Relaxed point defects in NbNiAs (Pnma)

Each is one defect in a periodic cell, named by the atoms that it adds and removes. Nearby atoms may have rearranged, and its site needn't be the most stable one. Unless it was free, the lattice is the bulk crystal's, which may come from another functional.

One interstitial H atom (As16HNb16Ni16), relaxed in PBEsol with the lattice free:
49
Lattice="6.248 0 7.2102 6.2546 0 -7.216 -6.2513 7.4101 0.0029" pbc="T T T"
As 4.459 2.765 -6.338
Nb 6.377 0.933 -6.014
Nb 3.246 4.644 -4.802
As 1.344 6.492 -4.45
Ni 5.272 2.791 -4.133
Ni -0.99 6.511 -4.144
Ni 7.277 0.936 -3.074
Ni 1.024 4.644 -3.042
As 4.941 0.94 -2.758
As -1.325 4.644 -2.814
As 4.953 4.644 -2.763
Nb 3.049 2.786 -2.41
Nb -3.204 6.494 -2.395
Nb 3.049 6.503 -2.41
Nb -0.09 2.775 -1.207
Nb 6.164 2.778 -1.203
Nb -0.09 6.514 -1.207
As 1.822 0.937 -0.85
As 8.073 0.942 -0.853
As 1.889 4.644 -0.848
Ni 4.148 0.943 -0.531
Ni 10.399 0.936 -0.534
Ni -2.149 4.644 -0.504
H -0.488 4.644 -0.549
Ni 4.199 4.644 -0.541
Ni 2.121 2.788 0.53
Ni 8.381 2.796 0.534
Ni -4.122 6.493 0.539
Ni 2.121 6.501 0.53
As 4.465 2.792 0.847
As 4.465 6.497 0.847
As -1.795 6.523 0.878
Nb 6.373 0.946 1.2
Nb 0.131 4.644 1.221
Nb 6.37 4.644 1.215
Nb 3.24 0.942 2.41
Nb 9.491 0.936 2.407
Nb 3.232 4.644 2.378
As 1.346 2.786 2.765
As 7.592 2.797 2.761
As 1.346 6.503 2.765
Ni 5.258 2.778 3.066
Ni -0.982 6.497 3.083
Ni 7.273 0.943 4.139
Ni 1.028 4.644 4.137
As 4.938 0.938 4.455
Nb 3.044 2.795 4.815
Nb -0.091 6.511 6.013
As 1.785 4.644 6.361
